Relaxed structures: Pm-3m Ba3SnO(100) on I4/mmm Ba2HfS4(001)

4 cells of Ba3SnO(100) on 5 of Ba2HfS4(001), with [001] along [2-10]; the film is strained by +1.2% and +1.2% in the plane and −0.6% along its normal. The learned potential PET-MAD placed the film on the substrate, for up to three pairs of terminations. DFT then relaxed up to 6 Å on each side of the interface, with the rest of the substrate held and the rest of the film rigid, and the same atoms of each slab alone.

The interface (66 Ba, 15 Hf, 12 O, 60 S and 12 Sn atoms), relaxed in r2SCAN+rVV10:
165
Lattice="4.9221 9.8442 0 -9.8442 4.9221 0 0 0 50.4" pbc="T T F"
S -4.925 4.919 6.603
S -0.003 4.919 6.603
S -4.925 9.841 6.603
S -0.003 9.841 6.603
S 4.919 9.841 6.603
Ba -2.458 2.459 7.022
Ba -7.38 7.381 7.022
Ba -2.458 7.381 7.022
Ba 2.464 7.381 7.022
Ba -2.458 12.303 7.022
Hf -4.921 4.92 9.122
Hf 0.001 4.92 9.122
Hf -4.921 9.842 9.122
Hf 0.001 9.842 9.122
Hf -4.921 14.764 9.122
S -4.918 2.459 9.163
S 0.004 2.459 9.163
S -7.382 4.919 9.162
S -2.46 4.919 9.162
S -4.918 7.381 9.163
S 0.004 7.381 9.163
S -7.382 9.841 9.162
S -2.46 9.841 9.162
S 2.462 9.841 9.162
S -4.918 12.303 9.163
Ba -2.461 2.461 11.397
Ba -7.383 7.383 11.397
Ba -2.461 7.383 11.397
Ba 2.461 7.383 11.397
Ba -2.461 12.305 11.397
S 0 0 11.715
S -4.922 4.922 11.715
S 0 4.922 11.715
S -4.922 9.844 11.715
S 0 9.844 11.715
S -2.461 2.461 14.471
S -7.383 7.383 14.471
S -2.461 7.383 14.471
S 2.461 7.383 14.471
S -2.461 12.305 14.471
Ba 0 0 14.789
Ba -4.922 4.922 14.789
Ba 0 4.922 14.789
Ba -4.922 9.844 14.789
Ba 0 9.844 14.789
S -4.922 2.461 17.027
Hf -2.461 2.461 17.027
S 0 2.461 17.027
S -7.383 4.922 17.027
S -2.461 4.922 17.027
S 2.461 4.922 17.027
Hf -7.383 7.383 17.027
S -4.922 7.383 17.027
Hf -2.461 7.383 17.027
S 0 7.383 17.027
Hf 2.461 7.383 17.027
S -2.461 9.844 17.027
S 2.461 9.844 17.027
S -4.922 12.305 17.027
Hf -2.461 12.305 17.027
Ba 0 0 19.265
Ba -4.922 4.922 19.265
Ba 0 4.922 19.265
Ba -4.922 9.844 19.265
Ba 0 9.844 19.265
S -2.461 2.461 19.584
S -7.383 7.383 19.584
S -2.461 7.383 19.584
S 2.461 7.383 19.584
S -2.461 12.305 19.584
S 0 0 22.34
S -4.922 4.922 22.34
S 0 4.922 22.34
S -4.922 9.844 22.34
S 0 9.844 22.34
Ba -2.461 2.461 22.658
Ba -7.383 7.383 22.658
Ba -2.461 7.383 22.658
Ba 2.461 7.383 22.658
Ba -2.461 12.305 22.658
Hf -0.003 0.001 24.751
Hf -4.925 4.903 24.847
Hf 0.02 4.92 24.848
Hf -4.941 9.847 24.848
Hf 0.001 9.864 24.848
S -4.921 2.462 24.877
S -2.453 4.923 24.893
S 2.461 4.923 24.88
S -4.926 7.375 24.886
S 0 7.392 24.896
S -2.469 9.846 24.884
S 0.046 2.439 24.994
S -7.409 4.878 24.997
S 2.482 9.89 24.995
S -4.968 12.329 24.996
Ba -2.47 7.389 26.833
Ba -2.425 2.599 26.896
Ba -7.245 7.349 26.898
Ba 2.33 7.416 26.892
Ba -2.49 12.17 26.887
S -4.924 4.842 27.519
S 0.087 4.923 27.526
S -4.988 9.827 27.517
S -0.019 9.931 27.527
S 4.884 9.853 28.088
Ba 0.821 2.505 30.214
Ba -7.366 4.042 30.237
Ba 2.326 10.75 30.227
Ba -3.592 4.851 30.305
Ba 0.098 6.287 30.308
Ba -5.105 8.511 30.314
Ba -1.436 9.937 30.293
Ba -5.842 12.305 30.258
O -1.632 3.333 30.401
O -6.571 6.515 30.399
O 1.553 8.282 30.425
O -3.391 11.452 30.422
Sn 2.41 4.936 32.891
Sn -2.511 7.396 32.9
Sn 4.873 9.858 32.916
Sn -0.05 12.317 32.883
Ba -1.368 3.628 32.991
Ba -6.277 6.254 32.992
Ba 1.241 8.546 33.001
Ba -3.646 11.153 33
Ba 1.18 2.474 35.682
O -1.282 3.704 35.682
Ba -3.743 4.935 35.682
O -6.204 6.165 35.682
Ba -0.051 6.165 35.682
Ba 3.641 7.396 35.682
Ba -4.973 8.626 35.682
O 1.18 8.626 35.682
Ba -1.282 9.857 35.682
O -3.743 11.087 35.682
Ba 2.41 11.087 35.682
Ba -2.512 13.548 35.682
Ba -1.282 3.704 38.384
Sn 2.41 4.935 38.384
Ba -6.204 6.165 38.384
Sn -2.512 7.396 38.384
Ba 1.18 8.626 38.384
Sn 4.871 9.857 38.384
Ba -3.743 11.087 38.384
Sn -0.051 12.318 38.384
Ba 1.183 2.481 41.061
Ba -3.739 4.942 41.061
Ba -0.055 6.171 41.058
Ba 3.644 7.404 41.061
Ba -4.977 8.632 41.058
Ba -1.278 9.865 41.061
Ba 2.406 11.093 41.058
Ba -2.516 13.554 41.058
O -1.291 3.716 41.203
O -6.213 6.177 41.203
O 1.17 8.638 41.203
O -3.752 11.099 41.203
Sn 2.405 4.944 43.425
Sn -2.517 7.405 43.425
Sn 4.866 9.866 43.425
Sn -0.056 12.327 43.425
Ba -1.282 3.705 43.901
Ba -6.204 6.167 43.901
Ba 1.179 8.627 43.901
Ba -3.743 11.089 43.901

The strained slab of Pm-3m Ba3SnO(100) alone (36 Ba, 12 O and 12 Sn atoms), relaxed in r2SCAN+rVV10:
60
Lattice="4.9221 9.8442 0 -9.8442 4.9221 0 0 0 26.88" pbc="T T F"
Ba 1.092 2.509 6.585
Ba -7.403 3.776 6.582
Ba -3.665 4.889 6.581
Ba -0.018 6.244 6.581
Ba -5.024 8.538 6.582
Ba -1.373 9.891 6.581
Ba 2.359 11.004 6.583
Ba -6.133 12.274 6.589
O -1.305 3.705 6.786
O -6.237 6.181 6.786
O 1.16 8.627 6.787
O -3.751 11.101 6.787
Sn 2.398 4.936 9.203
Sn -2.524 7.395 9.199
Sn 4.858 9.857 9.205
Sn -0.062 12.318 9.202
Ba -1.288 3.703 9.343
Ba -6.214 6.157 9.342
Ba 1.165 8.629 9.343
Ba -3.753 11.084 9.342
Ba 1.165 2.477 12.046
O -1.296 3.707 12.046
Ba -3.757 4.938 12.046
O -6.218 6.168 12.046
Ba -0.065 6.168 12.046
Ba 3.627 7.399 12.046
Ba -4.987 8.63 12.046
O 1.166 8.63 12.046
Ba -1.296 9.86 12.046
O -3.757 11.091 12.046
Ba 2.396 11.091 12.046
Ba -2.526 13.552 12.046
Ba -1.296 3.707 14.748
Sn 2.396 4.938 14.748
Ba -6.218 6.168 14.748
Sn -2.526 7.399 14.748
Ba 1.166 8.63 14.748
Sn 4.857 9.86 14.748
Ba -3.757 11.091 14.748
Sn -0.065 12.321 14.748
Ba 1.169 2.485 17.424
Ba -3.753 4.946 17.424
Ba -0.069 6.174 17.421
Ba 3.63 7.407 17.424
Ba -4.991 8.635 17.421
Ba -1.292 9.868 17.424
Ba 2.392 11.096 17.421
Ba -2.53 13.557 17.421
O -1.305 3.719 17.567
O -6.228 6.18 17.567
O 1.156 8.641 17.567
O -3.766 11.102 17.567
Sn 2.391 4.947 19.788
Sn -2.531 7.408 19.788
Sn 4.852 9.869 19.788
Sn -0.07 12.33 19.788
Ba -1.296 3.709 20.265
Ba -6.218 6.17 20.265
Ba 1.165 8.631 20.265
Ba -3.757 11.092 20.265

The interface (66 Ba, 15 Hf, 12 O, 60 S and 12 Sn atoms), relaxed in r2SCAN+rVV10:
165
Lattice="4.9221 9.8442 0 -9.8442 4.9221 0 0 0 50.4" pbc="T T F"
S -4.925 4.919 6.656
S -0.003 4.919 6.656
S -4.925 9.841 6.656
S -0.003 9.841 6.656
S 4.919 9.841 6.656
Ba -2.458 2.459 7.074
Ba -7.38 7.381 7.074
Ba -2.458 7.381 7.074
Ba 2.464 7.381 7.074
Ba -2.458 12.303 7.074
S -4.918 2.459 9.215
S 0.004 2.459 9.215
S -7.382 4.919 9.215
Hf -4.921 4.92 9.175
S -2.46 4.919 9.215
Hf 0.001 4.92 9.175
S -4.918 7.381 9.215
S 0.004 7.381 9.215
S -7.382 9.841 9.215
Hf -4.921 9.842 9.175
S -2.46 9.841 9.215
Hf 0.001 9.842 9.175
S 2.462 9.841 9.215
S -4.918 12.303 9.215
Hf -4.921 14.764 9.175
Ba -2.461 2.461 11.449
Ba -7.383 7.383 11.449
Ba -2.461 7.383 11.449
Ba 2.461 7.383 11.449
Ba -2.461 12.305 11.449
S 0 0 11.768
S -4.922 4.922 11.768
S 0 4.922 11.768
S -4.922 9.844 11.768
S 0 9.844 11.768
S -2.461 2.461 14.523
S -7.383 7.383 14.523
S -2.461 7.383 14.523
S 2.461 7.383 14.523
S -2.461 12.305 14.523
Ba 0 0 14.842
Ba -4.922 4.922 14.842
Ba 0 4.922 14.842
Ba -4.922 9.844 14.842
Ba 0 9.844 14.842
S -4.922 2.461 17.08
Hf -2.461 2.461 17.08
S 0 2.461 17.08
S -7.383 4.922 17.08
S -2.461 4.922 17.08
S 2.461 4.922 17.08
Hf -7.383 7.383 17.08
S -4.922 7.383 17.08
Hf -2.461 7.383 17.08
S 0 7.383 17.08
Hf 2.461 7.383 17.08
S -2.461 9.844 17.08
S 2.461 9.844 17.08
S -4.922 12.305 17.08
Hf -2.461 12.305 17.08
Ba 0 0 19.318
Ba -4.922 4.922 19.318
Ba 0 4.922 19.318
Ba -4.922 9.844 19.318
Ba 0 9.844 19.318
S -2.461 2.461 19.636
S -7.383 7.383 19.636
S -2.461 7.383 19.636
S 2.461 7.383 19.636
S -2.461 12.305 19.636
S 0 0 22.392
S -4.922 4.922 22.392
S 0 4.922 22.392
S -4.922 9.844 22.392
S 0 9.844 22.392
Ba -2.461 2.461 22.711
Ba -7.383 7.383 22.711
Ba -2.461 7.383 22.711
Ba 2.461 7.383 22.711
Ba -2.461 12.305 22.711
S -4.883 2.444 24.927
Hf -9.81 4.914 24.857
Hf -0.033 4.93 24.854
S -4.961 7.399 24.924
S -2.461 9.845 24.916
Hf -0.014 9.814 24.894
Hf -4.909 9.873 24.893
S -0.005 2.461 25.042
Hf -4.92 4.923 24.985
S -7.386 4.95 25.05
S 2.428 4.985 24.967
S -0.032 7.353 24.984
S 2.494 9.775 24.975
S -4.893 12.334 24.988
S -2.456 4.893 25.059
Ba -2.461 2.128 27.094
Ba -2.669 7.422 27.126
Ba -7.398 7.705 27.087
Ba -2.256 12.276 27.124
Ba 2.456 7.372 27.163
S 0.006 9.782 27.423
S -4.934 9.901 27.422
S -4.921 4.926 27.552
S -9.656 4.946 27.824
S -0.151 4.914 27.831
Ba -2.623 4.238 30.026
Ba -7.16 5.612 30.027
Sn 1.206 4.96 30.193
Ba -0.173 8.735 30.196
Sn 3.755 9.813 30.182
Ba -4.714 10.936 30.197
Sn -3.634 7.443 30.747
Sn -1.24 12.241 30.741
Ba 0.024 2.462 32.69
Ba 2.483 7.38 32.765
Ba -6.193 8.552 32.777
Ba 1.324 11.129 32.763
O -2.41 3.735 32.879
O -7.385 6.105 32.879
O 0.102 8.638 32.933
O -4.981 11.049 32.932
Ba -4.899 4.916 33.05
Ba -1.187 6.154 32.984
Ba -3.694 13.533 32.974
Ba -2.435 9.845 33.079
Ba -2.438 3.689 35.598
Sn 1.254 4.919 35.598
Ba -7.36 6.15 35.598
Sn -3.668 7.38 35.598
Ba 0.023 8.611 35.598
Sn 3.715 9.841 35.598
Ba -4.899 11.072 35.598
Sn -1.207 12.302 35.598
Ba 0.023 2.458 38.3
O -2.438 3.689 38.3
Ba -4.899 4.919 38.3
O -7.36 6.15 38.3
Ba -1.207 6.15 38.3
Ba 2.484 7.38 38.3
Ba -6.129 8.611 38.3
O 0.023 8.611 38.3
Ba -2.438 9.841 38.3
O -4.899 11.072 38.3
Ba 1.254 11.072 38.3
Ba -3.668 13.533 38.3
Ba -2.441 3.682 41.008
Ba -7.363 6.143 41.008
Ba 0.02 8.604 41.008
Ba -4.902 11.065 41.008
Sn 1.258 4.914 41.2
Sn -3.664 7.375 41.2
Sn 3.719 9.836 41.2
Sn -1.203 12.297 41.2
O -2.431 3.689 43.551
O -7.353 6.149 43.551
O 0.03 8.611 43.551
O -4.892 11.072 43.551
Ba 0.021 2.451 43.711
Ba -4.901 4.912 43.711
Ba -1.203 6.134 43.714
Ba 2.482 7.373 43.711
Ba -6.125 8.595 43.714
Ba -2.44 9.834 43.711
Ba 1.258 11.056 43.714
Ba -3.664 13.517 43.714

The strained slab of Pm-3m Ba3SnO(100) alone (36 Ba, 12 O and 12 Sn atoms), relaxed in r2SCAN+rVV10:
60
Lattice="4.9221 9.8442 0 -9.8442 4.9221 0 0 0 26.88" pbc="T T F"
Ba -2.433 3.69 6.661
Ba -7.357 6.15 6.662
Ba 0.027 8.612 6.661
Ba -4.894 11.073 6.661
Sn 1.258 4.92 7.169
Sn -3.665 7.382 7.169
Sn 3.719 9.843 7.169
Sn -1.204 12.304 7.169
Ba 0.028 2.459 9.438
O -2.434 3.69 9.37
Ba -4.896 4.921 9.438
Ba -1.205 6.15 9.438
O -7.356 6.151 9.371
Ba 2.487 7.382 9.438
Ba -6.126 8.613 9.437
O 0.026 8.612 9.37
Ba -2.433 9.842 9.438
O -4.896 11.074 9.37
Ba 1.257 11.074 9.438
Ba -3.666 13.532 9.439
Ba -2.433 3.688 12.153
Sn 1.259 4.918 12.153
Ba -7.355 6.149 12.153
Sn -3.663 7.38 12.153
Ba 0.028 8.61 12.153
Sn 3.72 9.841 12.153
Ba -4.894 11.071 12.153
Sn -1.202 12.302 12.153
Ba 0.028 2.458 14.855
O -2.433 3.688 14.855
Ba -4.894 4.918 14.855
O -7.355 6.149 14.855
Ba -1.202 6.149 14.855
Ba 2.489 7.38 14.855
Ba -6.125 8.61 14.855
O 0.028 8.61 14.855
Ba -2.433 9.841 14.855
O -4.894 11.071 14.855
Ba 1.259 11.071 14.855
Ba -3.663 13.532 14.855
Ba -2.436 3.682 17.564
Ba -7.358 6.143 17.564
Ba 0.025 8.604 17.564
Ba -4.897 11.065 17.564
Sn 1.263 4.913 17.755
Sn -3.659 7.374 17.755
Sn 3.724 9.835 17.755
Sn -1.198 12.296 17.755
O -2.426 3.688 20.106
O -7.348 6.149 20.106
O 0.035 8.61 20.106
O -4.887 11.071 20.106
Ba 0.026 2.45 20.266
Ba -4.896 4.911 20.266
Ba -1.198 6.133 20.27
Ba 2.487 7.372 20.266
Ba -6.12 8.594 20.27
Ba -2.435 9.834 20.266
Ba 1.263 11.055 20.27
Ba -3.659 13.516 20.27
